Relaxed structures from a DFT study of an ordered monolayer of the silanetriol C8H20O3Si (O-H* + R-Si(OH)3 → O-Si(OH)2R* + H2O, R = octyl) on 4H-SiC(0001), with one OH on each top Si atom

They can include metastable forms, forms that only their symmetry keeps from distorting, and reference structures, such as a clean host or a free molecule. Many lattices were held, and may come from another functional. Learned potentials proposed many of the starting structures, and made any amorphous part.

A slab (36 C, 46 H, 9 O and 22 Si atoms), relaxed in rev-vdW-DF2 with the first 15 atoms held:
113
Lattice="-5.3259 -6.1498 0 2.663 -4.6124 0 0 0 42" pbc="T T F"
H -2.663 -7.687 1
H 0 -6.149 1
H -2.663 -4.612 1
H 0 -3.075 1
H 0 0 1
C -2.663 -7.687 2.098
C 0 -6.15 2.098
C -2.663 -4.612 2.098
C 0 -3.075 2.098
C 0 0 2.098
Si -1.775 -9.225 2.729
Si -1.775 -6.15 2.729
Si 0.888 -4.612 2.729
Si -1.775 -3.075 2.729
Si 0.888 -1.538 2.729
C -1.773 -9.228 4.625
C -1.774 -6.146 4.626
C 0.885 -4.613 4.626
C -1.778 -3.073 4.623
C 0.889 -1.541 4.625
Si -2.656 -7.687 5.252
Si 0 -6.15 5.265
Si -2.661 -4.607 5.266
Si -0.006 -3.076 5.261
Si -0.003 -0.006 5.256
C -2.653 -7.685 7.135
C -0.006 -0.008 7.145
C 0.001 -6.153 7.161
C -2.659 -4.604 7.164
C -0.01 -3.078 7.153
Si -3.553 -9.216 7.756
Si -0.888 -7.676 7.816
Si -3.55 -6.153 7.761
Si -0.878 -4.626 7.813
Si -0.896 -1.544 7.814
C -3.556 -9.211 9.622
C -3.547 -6.157 9.641
C -0.892 -7.673 9.744
C -0.878 -4.638 9.726
C -0.889 -1.544 9.738
Si -2.651 -10.73 10.228
Si -2.696 -7.689 10.299
Si -2.672 -4.626 10.254
Si 0.021 -3.095 10.303
Si 0.02 -6.159 10.464
O -2.625 -10.462 11.868
O -2.895 -7.605 11.938
O -2.706 -4.621 11.912
O 0.288 -3.203 11.927
O 0.088 -6.203 12.126
H 1.828 -3.865 12.108
H -2.872 -5.451 12.422
H -0.389 -3.434 12.653
H -0.739 -8.37 12.912
H -0.277 -0.78 12.976
Si -2.715 -7.646 13.574
O -1.071 -7.825 13.72
Si 0.561 -6.533 13.764
O -0.69 -1.029 13.84
O -1.291 -3.415 13.917
O -3.033 -6.091 14.089
H -1.823 -4.217 14.085
H -3.937 -5.954 14.439
H 1.993 -3.735 14.446
H 0.677 -2.588 14.478
C -3.576 -8.835 14.68
C -0.096 -5.906 15.437
H -0.057 -4.804 15.437
H -1.129 -6.2 15.678
H -1.159 -8.812 16.214
C -3.324 -8.559 16.179
H -0.752 -1.6 16.195
H -3.325 -7.472 16.394
C 0.878 -6.433 16.515
H -4.751 -5.662 16.618
H -1.848 -2.924 16.577
H 1.143 -2.818 16.742
C -2.052 -9.174 16.759
C 0.692 -5.851 17.921
H 0.7 -4.744 17.87
C -1.91 -8.856 18.246
H -0.298 -6.134 18.329
H -1.868 -7.756 18.372
H -2.437 -4.572 18.368
H 0.119 -1.432 18.409
H -2.827 -9.186 18.775
H -3.412 -5.973 18.836
C -3.353 -4.869 18.916
H -0.854 -2.827 18.876
C -0.853 -1.718 18.854
H 1.764 -4.698 20.281
C -0.901 -1.194 20.288
C -3.223 -4.469 20.385
H -0.507 -7.977 20.455
H -1.095 -4.78 20.52
H -4.102 -7.573 20.63
H 0.812 -6.107 20.77
H -1.48 -9.375 20.928
H -2.056 -6.177 21.011
C -2.003 -5.074 21.077
H 0.256 -2.812 21.135
C 0.273 -1.704 21.125
C -1.869 -4.651 22.54
H -4.961 -6.239 22.56
H -1.793 -3.554 22.627
C 0.29 -1.193 22.565
H -2.915 -7.721 22.916
H -0.973 -5.088 23.01
H -0.677 -1.429 23.05
H -2.746 -4.969 23.128
C -3.89 -7.939 23.384
H 1.339 -2.886 23.45
H -3.867 -7.54 24.41

A slab (36 C, 46 H, 9 O and 22 Si atoms), relaxed in rev-vdW-DF2 with the first 15 atoms held:
113
Lattice="-5.3259 -6.1498 0 2.663 -4.6124 0 0 0 42" pbc="T T F"
H -2.663 -7.687 1
H 0 -6.149 1
H -2.663 -4.612 1
H 0 -3.075 1
H 0 0 1
C -2.663 -7.687 2.098
C 0 -6.15 2.098
C -2.663 -4.612 2.098
C 0 -3.075 2.098
C 0 0 2.098
Si -1.775 -9.225 2.729
Si -1.775 -6.15 2.729
Si 0.888 -4.612 2.729
Si -1.775 -3.075 2.729
Si 0.888 -1.538 2.729
C -1.773 -9.227 4.624
C -1.774 -6.153 4.625
C 0.888 -4.611 4.623
C -1.775 -3.074 4.629
C 0.885 -1.536 4.625
Si -2.666 -7.692 5.253
Si 0.001 -6.146 5.263
Si -2.66 -4.616 5.259
Si 2.66 -4.61 5.263
Si 0.002 -3.076 5.261
C -2.669 -7.697 7.138
C 0.003 -6.142 7.158
C -2.66 -4.619 7.151
C 2.657 -4.609 7.158
C 0.006 -3.075 7.152
Si -0.895 -7.687 7.764
Si -3.553 -6.167 7.778
Si -0.883 -4.596 7.805
Si 1.77 -3.07 7.817
Si -0.876 -1.546 7.796
C -0.892 -7.689 9.638
C -3.556 -6.183 9.67
C -0.886 -4.586 9.73
C 1.77 -3.066 9.741
C -0.873 -1.55 9.69
Si 0.005 -6.158 10.246
Si -2.687 -4.627 10.216
Si -0.007 -0.01 10.287
Si -2.627 -7.689 10.353
Si 0.009 -3.053 10.443
O 0.203 -6.181 11.853
O -2.842 -4.776 11.871
O -2.415 -7.704 11.992
O -5.229 -6.113 11.955
H -3.738 -5.112 12.132
O 0.103 -2.988 12.116
H 2.01 -4.945 12.513
H -0.506 -6.171 12.554
H -2.24 -4.005 12.966
H -4.325 -6.576 13.376
Si -2.311 -7.479 13.639
Si -0.453 -2.806 13.701
O -1.749 -3.818 13.827
O -1.202 -6.283 13.981
O -1.053 -1.27 13.971
O -3.802 -7.004 14.088
H 0.633 -5.965 14.094
H -1.491 -5.302 14.051
H -3.537 -4.681 14.522
H -2.57 -9.721 14.553
C -1.866 -8.899 14.733
H 0.85 -4.299 15.218
C 0.419 -3.292 15.269
H 1.232 -2.603 15.462
C -1.904 -8.532 16.238
H -1.586 -2.924 16.176
H -2.783 -7.905 16.482
H -1.026 -7.909 16.488
C -0.56 -3.202 16.474
H -2.591 -10.544 16.633
H -1.157 -5.275 16.697
C -1.931 -9.797 17.113
H -3.587 -5.644 17.124
H -0.214 -2.386 17.136
C -0.609 -4.504 17.275
H 0.421 -4.895 17.395
C -2.419 -9.563 18.545
H -3.417 -9.081 18.51
H -2.254 -3.921 18.566
C -1.233 -4.338 18.658
H -0.5 -0.812 18.815
H -1.911 -6.376 18.914
H -1.754 -8.847 19.065
H -0.647 -3.586 19.224
H -4.18 -6.722 19.409
C -5.178 -6.245 19.357
H -0.261 -6.087 19.474
C -1.276 -5.644 19.451
H 1.266 -4.04 20.72
C 2.263 -4.52 20.773
C -1.787 -5.477 20.881
H -2.796 -5.023 20.863
H -1.174 -1.912 21.007
H -2.496 -7.501 21.116
H -2.416 -9.964 21.331
H -1.141 -4.755 21.419
H 0.481 -1.707 21.59
C -0.511 -1.217 21.556
H -0.834 -7.256 21.662
C -1.84 -6.794 21.657
C 1.626 -5.636 22.978
H 0.633 -5.157 22.97
C -2.337 -6.629 23.092
H -3.337 -6.165 23.112
H -1.131 -1.984 23.512
H -2.407 -7.597 23.613
H 2.299 -4.99 23.565
H -1.66 -5.982 23.675

A slab (36 C, 46 H, 9 O and 22 Si atoms), relaxed in rev-vdW-DF2 with the first 15 atoms held:
113
Lattice="-5.3259 -6.1498 0 2.663 -4.6124 0 0 0 42" pbc="T T F"
H -2.663 -7.687 1
H 0 -6.149 1
H -2.663 -4.612 1
H 0 -3.075 1
H 0 0 1
C -2.663 -7.687 2.098
C 0 -6.15 2.098
C -2.663 -4.612 2.098
C 0 -3.075 2.098
C 0 0 2.098
Si -1.775 -9.225 2.729
Si -1.775 -6.15 2.729
Si 0.888 -4.612 2.729
Si -1.775 -3.075 2.729
Si 0.888 -1.538 2.729
C -1.776 -9.227 4.626
C -1.773 -6.151 4.626
C 0.885 -4.608 4.626
C -1.774 -3.075 4.623
C 0.887 -1.538 4.624
Si -2.663 -7.688 5.259
Si 0.006 -6.149 5.258
Si -2.662 -4.612 5.257
Si 2.658 -4.617 5.258
Si -0.003 -3.07 5.268
C -2.665 -7.688 7.149
C 0.012 -6.15 7.147
C -2.662 -4.611 7.145
C 2.655 -4.621 7.147
C -0.004 -3.069 7.168
Si -0.883 -7.676 7.777
Si -3.564 -6.145 7.774
Si -0.88 -4.625 7.784
Si 1.779 -3.087 7.788
Si -0.891 -1.531 7.834
C -0.885 -7.672 9.668
C -3.568 -6.14 9.661
C -0.875 -4.635 9.671
C 1.784 -3.094 9.681
C -0.889 -1.53 9.788
Si -2.676 -7.679 10.23
Si -2.659 -4.603 10.232
Si 0.015 -3.106 10.287
Si -0.023 -6.161 10.396
Si -5.303 -6.129 10.397
O -2.845 -7.561 11.849
O -2.621 -4.409 11.858
O 0.12 -3.265 11.936
O -2.561 -10.617 12.071
O -0.121 -6.169 12.076
H -0.71 -3.538 12.41
H -2.196 -7.995 12.463
H -2.631 -5.186 12.476
H 0.735 -2.306 13.056
Si -0.187 -6.756 13.621
Si -4.724 -6.286 13.617
O -1.418 -7.861 13.873
O -3.139 -5.796 13.921
O 0.668 -1.756 13.906
O -1.531 -3.051 13.986
H -2.19 -7.35 14.222
H -0.706 -2.515 14.193
H -3.126 -4.89 14.308
H -0.791 -4.624 14.793
H 1.346 -3.789 14.998
C -2.906 -10.113 15.093
C -0.366 -5.594 15.061
H -2.478 -9.108 15.179
H 0.664 -5.413 15.377
H -2.183 -6.189 16.138
C -1.097 -6.12 16.317
H -4.175 -6.554 16.427
C -5.232 -6.231 16.412
H -0.487 -1.018 16.517
H -0.76 -7.141 16.585
H -0.887 -4.123 17.107
H -2.143 -9.061 17.546
C -0.816 -5.163 17.482
H 1.478 -3.357 17.537
C -2.828 -9.931 17.613
H 0.237 -5.3 17.784
H -2.716 -4.912 18.492
C -1.697 -5.271 18.728
C -2.656 -10.599 18.976
H -1.803 -6.326 19.049
H -4.311 -6.438 19.053
H 1.957 -5.293 19.075
H -0.84 -3.434 19.469
C -1.096 -4.439 19.864
H -2.129 -8.792 20.033
H 1.467 -2.986 20.023
C -2.866 -9.614 20.126
H -0.132 -4.899 20.157
H -2.863 -3.68 20.858
C -1.955 -4.26 21.115
C -2.749 -10.246 21.511
H -2.309 -5.244 21.48
H -4.446 -6.17 21.592
H 1.792 -4.87 21.626
H -0.734 -2.623 21.811
C -1.189 -3.541 22.228
H -3.812 -8.675 22.546
H -2.059 -8.486 22.549
H -0.343 -4.179 22.545
C -2.865 -9.234 22.65
H -0.18 -7.088 23.178
C -2.033 -3.176 23.448
H -2.501 -4.07 23.893
C -2.799 -9.887 24.031
H -4.523 -5.839 24.158
H 1.695 -4.447 24.173
H -1.423 -2.694 24.229
H -2.853 -9.141 24.839

A slab (20 C, 24 H, 5 O and 13 Si atoms), relaxed in rev-vdW-DF2 with the first 9 atoms held:
62
Lattice="-2.663 -4.6124 0 2.663 -4.6124 0 0 0 42" pbc="T T F"
H 0 -6.149 1
H 0 -3.075 1
H 0 0 1
C 0 -6.15 2.098
C 0 -3.075 2.098
C 0 0 2.098
Si 0.888 -4.612 2.729
Si -1.775 -3.075 2.729
Si 0.888 -1.538 2.729
C 0.887 -7.687 4.625
C 0.888 -4.613 4.626
C 0.887 -1.537 4.624
Si -0.002 -6.151 5.26
Si 0 -3.075 5.257
Si 0 0.001 5.261
C 0 -3.075 7.146
C -0.004 -6.152 7.152
C 0 0 7.155
Si -0.883 -4.608 7.791
Si 1.769 -3.077 7.795
Si -0.89 -1.541 7.785
C 1.77 -6.152 9.677
C -0.88 -4.603 9.693
C 1.764 -3.077 9.704
Si -0.002 -6.147 10.291
Si -0.01 -3.057 10.344
Si -0.001 -0.003 10.281
O -2.62 -4.62 11.944
O -0.108 -6.056 11.954
O -0.035 -2.927 11.983
H -1.897 -5.219 12.251
H 0.177 -6.819 12.533
H 0.664 -5.027 13.261
Si -0.161 -3.029 13.638
H 0.31 -8.39 13.894
O 0.875 -7.597 13.997
O 0.623 -4.417 14.035
H -1.208 -5.861 14.222
C 0.559 -1.683 14.689
H -0.195 -0.886 14.805
H 1.58 -3.113 15.989
C 0.976 -2.194 16.089
H -0.039 -5.431 16.164
H 0.08 -2.472 16.677
C -0.853 -5.761 16.834
H -1.469 -4.86 17.032
H 0.306 -7.213 17.933
H 1.506 -5.007 17.993
C -0.237 -6.269 18.137
C 0.734 -5.259 18.748
H -1.029 -6.526 18.866
H 0.199 -4.31 18.955
H -2.139 -4.515 19.785
H -0.724 -2.089 19.822
C 1.425 -5.74 20.024
C 2.437 -4.731 20.568
H 0.666 -5.957 20.8
H 1.923 -3.771 20.764
H -1.665 -6.164 21.666
C -2.184 -5.206 21.838
H -1.434 -4.476 22.183
H -0.242 -0.75 22.657

A slab (20 C, 24 H, 5 O and 13 Si atoms), relaxed in rev-vdW-DF2 with the first 9 atoms held:
62
Lattice="-2.663 -4.6124 0 2.663 -4.6124 0 0 0 42" pbc="T T F"
H 0 -6.149 1
H 0 -3.075 1
H 0 0 1
C 0 -6.15 2.098
C 0 -3.075 2.098
C 0 0 2.098
Si 0.888 -4.612 2.729
Si -1.775 -3.075 2.729
Si 0.888 -1.538 2.729
C 0.886 -7.687 4.624
C -1.775 -6.15 4.625
C 0.888 -4.612 4.625
Si 0 -6.149 5.262
Si -0.002 -3.075 5.257
Si 0 -0.002 5.26
C -0.004 -3.074 7.145
C 0 -6.149 7.156
C 0 -0.002 7.151
Si -0.888 -4.608 7.793
Si 1.768 -3.078 7.781
Si -0.883 -1.539 7.798
C -0.884 -4.605 9.7
C 1.764 -3.081 9.665
C -0.881 -1.539 9.709
Si 0 -9.212 10.308
Si -0.011 -6.156 10.269
Si 0.006 -3.077 10.341
O -0.11 -6.235 11.935
O -0.1 -9.021 11.95
O 0.044 -3.093 11.987
H -0.256 -7.188 12.185
H -2.091 -4.701 12.628
H 1.156 -5.996 13.137
Si -0.168 -3.075 13.626
O 1.609 -6.339 13.951
O -1.101 -4.409 14.013
H -0.478 -7.217 14.263
H -0.6 -5.202 14.285
C 1.321 -3.098 14.732
H 1.653 -4.141 14.872
H 0.622 -1.422 15.945
C 1.06 -2.426 16.1
H 0.485 -6.511 16.252
H 0.306 -2.997 16.674
C -0.312 -6.896 16.915
H 0.032 -7.896 17.247
H -0.823 -4.978 17.759
C -0.442 -5.958 18.114
H 1.654 -5.446 18.096
H -1.201 -6.34 18.822
C 0.887 -5.74 18.839
H 1.234 -6.701 19.268
H 0.505 -3.718 19.501
C 0.833 -4.681 19.94
H -2.382 -4.237 19.882
C 2.178 -4.485 20.64
H 0.063 -4.952 20.688
H -0.17 -0.834 21.088
H -0.813 -7.041 21.284
C -0.513 -8.011 21.713
H 0.476 -7.877 22.182
H 1.429 -3.645 22.511

A slab (20 C, 24 H, 5 O and 13 Si atoms), relaxed in rev-vdW-DF2 with the first 9 atoms held:
62
Lattice="-2.663 -4.6124 0 2.663 -4.6124 0 0 0 42" pbc="T T F"
H 0 -6.149 1
H 0 -3.075 1
H 0 0 1
C 0 -6.15 2.098
C 0 -3.075 2.098
C 0 0 2.098
Si 0.888 -4.612 2.729
Si -1.775 -3.075 2.729
Si 0.888 -1.538 2.729
C 0.888 -4.613 4.625
C -1.775 -3.074 4.624
C 0.887 -1.539 4.625
Si -0.001 -6.15 5.261
Si -2.662 -4.611 5.257
Si 0 -3.077 5.262
C -2.661 -4.611 7.145
C -0.002 -6.151 7.154
C 0 -3.078 7.156
Si 1.778 -6.144 7.783
Si -0.892 -4.616 7.799
Si 1.778 -3.081 7.794
C 1.78 -6.138 9.667
C -0.892 -4.618 9.71
C 1.778 -3.085 9.7
Si 0.012 -6.158 10.298
Si 0 -3.066 10.279
Si -0.003 -0.005 10.347
O 0.223 -6.177 11.938
O -0.022 -2.94 11.945
O 2.621 -4.634 11.997
H -0.776 -2.338 12.19
H -0.382 -6.633 12.585
H -0.335 -4.094 13.262
Si -2.503 -4.489 13.625
O -0.569 -7.635 13.988
O -0.901 -4.475 13.983
H -0.51 -2.154 14.265
H -0.137 -7.089 14.673
C -0.61 -1.161 14.723
H 0.979 -5.525 14.804
H -1.535 -5.875 16.039
C 0.026 -1.238 16.127
H -0.335 -3.356 16.193
H 2.456 -4.941 16.715
C -0.434 -2.493 16.876
H 1.146 -7.023 17.112
H 1.43 -2.82 17.912
H 0.023 -4.918 18.021
C 0.348 -2.79 18.155
C -0.057 -4.122 18.787
H 0.224 -1.968 18.886
H -1.128 -4.085 19.069
H 1.845 -4.554 19.723
H 0.439 -6.642 19.794
C 0.774 -4.52 20.006
C 0.362 -5.874 20.586
H 0.691 -3.742 20.789
H -0.708 -5.837 20.867
H -0.394 -1.718 21.539
C 1.196 -6.296 21.794
H 0.907 -7.295 22.159
H 1.078 -5.584 22.628

A slab (12 C, 6 H, 3 O and 12 Si atoms), relaxed in rev-vdW-DF2 with the first 9 atoms held:
33
Lattice="-2.663 -4.6124 0 2.663 -4.6124 0 0 0 42" pbc="T T F"
H 0 -6.149 1
H 0 -3.075 1
H 0 0 1
C 0 -6.15 2.098
C 0 -3.075 2.098
C 0 0 2.098
Si 0.888 -4.612 2.729
Si -1.775 -3.075 2.729
Si 0.888 -1.538 2.729
C 0.888 -4.612 4.626
C -1.775 -3.075 4.624
C 0.888 -1.537 4.624
Si 0 -6.15 5.259
Si -2.662 -4.612 5.26
Si 0 -3.074 5.26
C -0.001 -6.151 7.151
C -2.66 -4.611 7.151
C 0 -3.072 7.151
Si 1.774 -6.146 7.791
Si -0.883 -4.612 7.791
Si 1.774 -3.077 7.791
C 1.773 -6.137 9.69
C -0.875 -4.609 9.691
C 1.773 -3.079 9.692
Si -0.001 -6.153 10.307
Si -2.648 -4.604 10.307
Si 0 -3.059 10.308
O -0.018 -6.187 11.985
O -2.606 -4.518 11.972
O 0.05 -2.978 11.972
H -0.481 -6.983 12.336
H -1.78 -4.88 12.361
H -0.678 -2.444 12.358

A slab (44 C, 50 H, 11 O and 30 Si atoms), relaxed in rev-vdW-DF2 with the first 21 atoms held:
135
Lattice="-7.9889 -7.6873 0 2.663 -4.6124 0 0 0 42" pbc="T T F"
H -5.326 -9.224 1
H -2.663 -7.687 1
H -5.326 -6.15 1
H 0 -6.149 1
H -2.663 -4.612 1
H 0 -3.075 1
H 0 0 1
C -5.326 -9.225 2.098
C -2.663 -7.687 2.098
C -5.326 -6.15 2.098
C 0 -6.15 2.098
C -2.663 -4.612 2.098
C 0 -3.075 2.098
C 0 0 2.098
Si -4.438 -10.762 2.729
Si -4.438 -7.687 2.729
Si -1.775 -6.15 2.729
Si -4.438 -4.612 2.729
Si 0.888 -4.612 2.729
Si -1.775 -3.075 2.729
Si 0.888 -1.538 2.729
C -4.441 -10.761 4.629
C -7.101 -9.223 4.627
C -4.441 -7.688 4.624
C -1.772 -6.153 4.622
C -4.439 -4.615 4.623
C 0.89 -4.609 4.627
C -1.775 -3.075 4.624
Si -5.327 -9.223 5.266
Si -2.665 -7.69 5.252
Si -5.329 -6.151 5.261
Si 0.005 -6.147 5.257
Si -2.661 -4.616 5.252
Si -0.001 -3.071 5.262
Si 0.001 0 5.269
C -2.667 -7.692 7.137
C 0.006 -6.144 7.148
C -2.661 -4.618 7.138
C -5.327 -9.223 7.163
C -7.987 -7.688 7.168
C -5.33 -6.152 7.154
C -0.002 -3.069 7.154
Si -3.549 -9.227 7.797
Si -6.211 -7.685 7.814
Si -0.887 -7.688 7.755
Si -3.553 -6.155 7.777
Si -0.886 -4.605 7.786
Si 1.77 -3.076 7.799
Si -0.887 -1.537 7.813
C -0.885 -7.691 9.628
C -3.548 -9.228 9.707
C -6.208 -7.683 9.734
C -3.551 -6.159 9.671
C -0.885 -4.602 9.686
C 1.765 -3.081 9.689
C -0.892 -1.54 9.738
Si -5.332 -9.241 10.305
Si -2.642 -7.686 10.27
Si -0.023 -6.156 10.281
Si -2.663 -4.611 10.252
Si 2.658 -4.607 10.334
Si -5.307 -6.143 10.35
Si 0.001 -3.08 10.369
O -2.361 -7.67 11.916
O -0.175 -6.191 11.94
O -2.723 -4.592 11.917
O -5.33 -12.156 11.989
O -5.358 -9.348 11.978
O -5.235 -6.086 11.99
O 0.061 -3.074 12.005
H -1.043 -6.614 12.193
H -3.582 -4.193 12.207
H -5.475 -10.289 12.269
H -3.084 -7.681 12.646
H -0.44 -0.532 12.615
H -4.626 -8.517 13.233
H 0.746 -6.023 13.331
H -1.776 -4.49 13.328
H -7.155 -7.12 13.595
Si -5.082 -6.376 13.621
Si -0.269 -2.917 13.637
O -4.155 -7.77 13.71
O -1.027 -1.433 13.779
H -4.177 -4.138 13.984
O -1.211 -4.179 14.08
O -6.572 -6.65 14.228
H -6.071 -9.796 14.466
C -4.261 -5.04 14.61
H 1.696 -3.862 14.596
C 1.198 -2.893 14.749
H -3.221 -5.342 14.824
H -1.757 -7.154 15.505
H -3.37 -9.084 15.76
C -2.284 -9.199 15.916
H -6.99 -8.293 16.044
C 0.908 -2.766 16.261
C -1.684 -7.861 16.357
H -3.261 -3.374 16.539
H 0.12 -3.48 16.562
H -4.817 -5.351 16.704
C 0.575 -1.345 16.747
H -0.518 -1.172 16.743
H -6.164 -10.784 16.777
H -1.785 -5.208 16.98
H -3.423 -7.094 17.395
C -2.335 -7.211 17.575
H -6.755 -6.622 17.833
C -1.708 -5.849 17.88
H -5.739 -8.95 18.093
C -6.829 -8.756 18.136
H -0.622 -5.985 18.055
H -2.241 -7.872 18.457
H -1.7 -3.145 18.45
C -7.053 -7.329 18.633
H -5.47 -11.768 18.804
H -3.398 -4.953 18.898
H 0.753 -1.79 18.872
C -2.317 -5.119 19.076
C -1.632 -3.779 19.354
H -3.521 -9.482 19.528
H -0.551 -3.957 19.516
H -5.195 -7.179 19.729
C -6.273 -6.992 19.904
H -2.251 -5.759 19.977
C -3.8 -10.157 20.359
H -0.63 -7.453 20.413
H -4.874 -9.971 20.549
C -2.216 -3.032 20.552
H -6.573 -7.679 20.719
H -1.72 -2.059 20.704
H -4.572 -5.35 21.427
H -2.102 -3.618 21.479
C -2.985 -9.801 21.601
H -3.123 -8.746 21.889
H -5.944 -5.813 22.461

A slab (44 C, 50 H, 11 O and 30 Si atoms), relaxed in rev-vdW-DF2 with the first 21 atoms held:
135
Lattice="-7.9889 -7.6873 0 2.663 -4.6124 0 0 0 42" pbc="T T F"
H -5.326 -9.224 1
H -2.663 -7.687 1
H -5.326 -6.15 1
H 0 -6.149 1
H -2.663 -4.612 1
H 0 -3.075 1
H 0 0 1
C -5.326 -9.225 2.098
C -2.663 -7.687 2.098
C -5.326 -6.15 2.098
C 0 -6.15 2.098
C -2.663 -4.612 2.098
C 0 -3.075 2.098
C 0 0 2.098
Si -4.438 -10.762 2.729
Si -4.438 -7.687 2.729
Si -1.775 -6.15 2.729
Si -4.438 -4.612 2.729
Si 0.888 -4.612 2.729
Si -1.775 -3.075 2.729
Si 0.888 -1.538 2.729
C -4.44 -10.76 4.628
C -7.101 -9.224 4.628
C -4.442 -7.687 4.627
C -1.774 -6.152 4.622
C -4.439 -4.614 4.625
C 0.892 -4.611 4.623
C -1.775 -3.075 4.623
Si -5.327 -9.223 5.269
Si -7.986 -7.686 5.265
Si -2.666 -7.689 5.255
Si -5.329 -6.15 5.264
Si 0.003 -6.146 5.254
Si -2.661 -4.615 5.254
Si 0.001 -3.077 5.257
C -2.667 -7.689 7.142
C 0.006 -6.142 7.142
C -2.662 -4.616 7.141
C 0.001 -3.079 7.145
C -5.327 -9.224 7.17
C -7.985 -7.686 7.162
C -5.331 -6.15 7.159
Si -3.548 -9.224 7.807
Si -6.212 -7.684 7.815
Si -0.886 -7.682 7.759
Si -3.554 -6.152 7.783
Si -0.889 -4.608 7.791
Si 1.767 -3.079 7.801
Si -0.88 -1.545 7.786
C -0.88 -7.673 9.631
C -3.544 -9.219 9.721
C -6.208 -7.684 9.74
C -3.556 -6.151 9.677
C -0.896 -4.607 9.705
C 1.759 -3.087 9.701
C -0.877 -1.551 9.677
Si -5.329 -9.247 10.312
Si -2.633 -7.664 10.285
Si 0.009 -6.147 10.27
Si -2.682 -4.6 10.261
Si -0.009 -0.015 10.305
Si -5.31 -6.143 10.357
Si -0.014 -3.077 10.373
O -2.332 -7.61 11.914
O 0.205 -6.115 11.907
O -2.819 -4.504 11.919
O -5.35 -9.367 11.985
O -5.257 -6.131 11.995
O 2.576 -4.638 11.984
O -0.002 -3.051 12.027
H -3.607 -3.921 12.144
H -5.634 -10.255 12.3
H 1.822 -5.219 12.277
H -0.425 -5.658 12.537
H -3.04 -7.652 12.645
H -4.567 -8.567 13.249
H -1.908 -4.78 13.204
H -7.163 -7.291 13.496
Si -5.117 -6.458 13.618
O -4.125 -7.804 13.721
Si -0.336 -3.273 13.657
O -1.072 -4.776 13.764
H -4.286 -4.209 13.975
H 0.455 -6.585 14.086
O -6.603 -6.835 14.17
H -6.065 -10.268 14.309
O -1.267 -2.088 14.309
H 1.653 -4.32 14.454
C -4.34 -5.101 14.618
C 1.203 -3.336 14.662
H -3.292 -5.388 14.821
H -1.839 -7.224 15.501
H -3.435 -9.155 15.793
C -2.347 -9.265 15.933
H -6.675 -8.726 15.96
C 1.097 -3.186 16.193
C -1.742 -7.923 16.357
H -3.316 -3.435 16.517
H -5.929 -11.225 16.603
H 0.326 -3.865 16.602
H -4.863 -5.412 16.722
C 0.862 -1.749 16.679
H -0.219 -1.515 16.688
H -1.809 -5.267 16.948
H -3.451 -7.13 17.427
C -2.361 -7.256 17.583
H -6.416 -7.041 17.771
C -1.712 -5.897 17.854
H -5.426 -9.376 18.002
H -0.623 -6.041 17.999
C -6.514 -9.178 18.058
H -1.645 -3.185 18.384
H -2.252 -7.907 18.472
C -6.738 -7.752 18.558
H -7.822 -7.575 18.698
H 1.071 -2.212 18.796
H -3.362 -4.963 18.902
C -2.28 -5.14 19.054
C -1.572 -3.806 19.297
H -0.492 -3.993 19.448
H -3.235 -9.911 19.499
H -4.916 -7.608 19.72
C -6 -7.423 19.857
H -2.199 -5.769 19.962
C -6.214 -5.98 20.312
H -0.545 -7.45 20.369
H -4.633 -10.412 20.451
C -2.13 -3.033 20.492
H -1.624 -2.062 20.618
H -6.328 -8.115 20.657
H -2.003 -3.604 21.427
H -4.377 -5.791 21.472
C -5.46 -5.628 21.593
H -2.948 -9.185 21.875
H -5.799 -6.252 22.437
